Relaxed structures: ScZrBi

In ScZrBi, every Zr atom was replaced by Nb, Hf or Ta. Each began in the structure of ScZrBi, and the atoms and the lattice relaxed within its symmetry.

ScZrBi (I4/mmm), relaxed in optPBE-vdW (VASP):
{"group": "I4/mmm", "cell": {"a": 4.257, "c": 16.243}, "sites": [["Bi", "4e", 0, 0, 0.3559], ["Sc", "4e", 0, 0, 0.1701], ["Zr", "4c", 0, 0.5, 0]]}

ScNbBi (I4/mmm), relaxed in PBEsol (GPAW):
{"group": "I4/mmm", "cell": {"a": 4.121, "c": 15.257}, "sites": [["Bi", "4e", 0, 0, 0.358], ["Nb", "4c", 0, 0.5, 0], ["Sc", "4e", 0, 0, 0.1628]]}

ScNbBi (I4/mmm), relaxed in optPBE-vdW (VASP):
{"group": "I4/mmm", "cell": {"a": 4.199, "c": 15.41}, "sites": [["Bi", "4e", 0, 0, 0.3558], ["Nb", "4c", 0, 0.5, 0], ["Sc", "4e", 0, 0, 0.1591]]}

ScHfBi (I4/mmm), relaxed in PBEsol (GPAW):
{"group": "I4/mmm", "cell": {"a": 4.172, "c": 15.973}, "sites": [["Bi", "4e", 0, 0, 0.3577], ["Hf", "4c", 0, 0.5, 0], ["Sc", "4e", 0, 0, 0.1712]]}

ScHfBi (I4/mmm), relaxed in optPBE-vdW (VASP):
{"group": "I4/mmm", "cell": {"a": 4.241, "c": 16.178}, "sites": [["Bi", "4e", 0, 0, 0.3563], ["Hf", "4c", 0, 0.5, 0], ["Sc", "4e", 0, 0, 0.1692]]}

ScTaBi (I4/mmm), relaxed in PBEsol (GPAW):
{"group": "I4/mmm", "cell": {"a": 4.117, "c": 15.267}, "sites": [["Bi", "4e", 0, 0, 0.3572], ["Sc", "4e", 0, 0, 0.1622], ["Ta", "4c", 0, 0.5, 0]]}

ScTaBi (I4/mmm), relaxed in optPBE-vdW (VASP):
{"group": "I4/mmm", "cell": {"a": 4.188, "c": 15.444}, "sites": [["Bi", "4e", 0, 0, 0.3551], ["Sc", "4e", 0, 0, 0.159], ["Ta", "4c", 0, 0.5, 0]]}

ScNbBi (I4/mmm), held on the lattice of ScZrBi, relaxed in r2SCAN (VASP):
{"group": "I4/mmm", "cell": {"a": 4.242, "c": 16.209}, "sites": [["Bi", "4e", 0, 0, 0.3602], ["Nb", "4c", 0, 0.5, 0], ["Sc", "4e", 0, 0, 0.1575]]}

ScNbBi (I4/mmm), held on the lattice of ScZrBi, relaxed in PBEsol (GPAW):
{"group": "I4/mmm", "cell": {"a": 4.176, "c": 16.034}, "sites": [["Bi", "4e", 0, 0, 0.3615], ["Nb", "4c", 0, 0.5, 0], ["Sc", "4e", 0, 0, 0.1621]]}

ScNbBi (I4/mmm), held on the lattice of ScZrBi, relaxed in optPBE-vdW (VASP):
{"group": "I4/mmm", "cell": {"a": 4.257, "c": 16.243}, "sites": [["Bi", "4e", 0, 0, 0.3588], ["Nb", "4c", 0, 0.5, 0], ["Sc", "4e", 0, 0, 0.1558]]}
